Relaxed crystal structures

KNdGeS4 (P21), relaxed in r2SCAN:
{"group": "P2_1", "cell": {"a": 6.642, "b": 6.76, "c": 8.683, "beta": 107.28}, "sites": [["K", "2a", 0.2321, 0, 0.4348], ["Nd", "2a", 0.2715, 0.0159, 0.9476], ["Ge", "2a", 0.277, 0.4839, 0.1806], ["S", "2a", 0.0781, 0.4813, 0.3404], ["S", "2a", 0.0801, 0.4287, 0.9291], ["S", "2a", 0.4806, 0.7475, 0.7727], ["S", "2a", 0.4772, 0.752, 0.2102]]}

K2Ag2GeS4 (Fddd), relaxed in r2SCAN:
{"group": "Fddd", "origin": 2, "cell": {"a": 6.378, "b": 13.378, "c": 21.075}, "sites": [["K", "16g", 0.125, 0.125, 0.3123], ["Ag", "16g", 0.125, 0.125, 0.5516], ["Ge", "8a", 0.125, 0.125, 0.125], ["S", "32h", 0.0668, 0.273, 0.4357]]}

K2Hg3Ge2S8 (Aea2), relaxed in r2SCAN:
{"group": "Aea2", "cell": {"a": 19.411, "b": 9.806, "c": 8.356}, "sites": [["K", "8b", 0.118, 0.2034, 0], ["Hg", "4a", 0, 0, 0.3643], ["Hg", "8b", 0.2461, 0.4579, 0.1831], ["Ge", "8b", 0.1347, 0.2117, 0.5038], ["S", "8b", 0.0365, 0.229, 0.3615], ["S", "8b", 0.126, 0.0216, 0.6505], ["S", "8b", 0.1325, 0.4004, 0.6547], ["S", "8b", 0.2265, 0.2094, 0.3552]]}

Ag2HgGeS4 (Pna21), relaxed in r2SCAN:
{"group": "Pna2_1", "cell": {"a": 13.856, "b": 8.032, "c": 6.66}, "sites": [["Ag", "4a", 0.0755, 0.24, 0], ["Ag", "4a", 0.1584, 1.0008, 0.4763], ["Hg", "4a", 0.1546, 0.4852, 0.4796], ["Ge", "4a", 0.0914, 0.7435, 0.9937], ["S", "4a", 0.0585, 0.2401, 0.6158], ["S", "4a", 0.0917, 0.7468, 0.6596], ["S", "4a", 0.1656, 0.5121, 0.0988], ["S", "4a", 0.1661, 0.9738, 0.1007]]}

CsGeTaS5 (P-1), relaxed in r2SCAN:
{"group": "P-1", "cell": {"a": 7.087, "b": 7.501, "c": 9.419, "alpha": 67.39, "beta": 77.89, "gamma": 74.04}, "sites": [["Cs", "2i", 0.0937, 0.3579, 0.312], ["Ge", "2i", 0.4814, 0.6992, 0.3719], ["Ta", "2i", 0.2614, 0.97, 0.9948], ["S", "2i", 0.0676, 0.7843, 0.9675], ["S", "2i", 0.1975, 0.8676, 0.2853], ["S", "2i", 0.2763, 0.1429, 0.7095], ["S", "2i", 0.4321, 0.6113, 0.6331], ["S", "2i", 0.4285, 0.2362, 0.9954]]}

CsSmGeS4 (P212121), relaxed in r2SCAN:
{"group": "P2_12_12_1", "cell": {"a": 6.554, "b": 6.825, "c": 17.93}, "sites": [["Cs", "4a", 0.0168, 0.0063, 0.0315], ["Sm", "4a", 0.2074, 0.0199, 0.7728], ["Ge", "4a", 0.2089, 0.5154, 0.1668], ["S", "4a", 0.0573, 0.012, 0.4067], ["S", "4a", 0.0634, 0.2496, 0.6465], ["S", "4a", 0.1013, 0.7525, 0.6552], ["S", "4a", 0.1028, 0.5781, 0.2815]]}
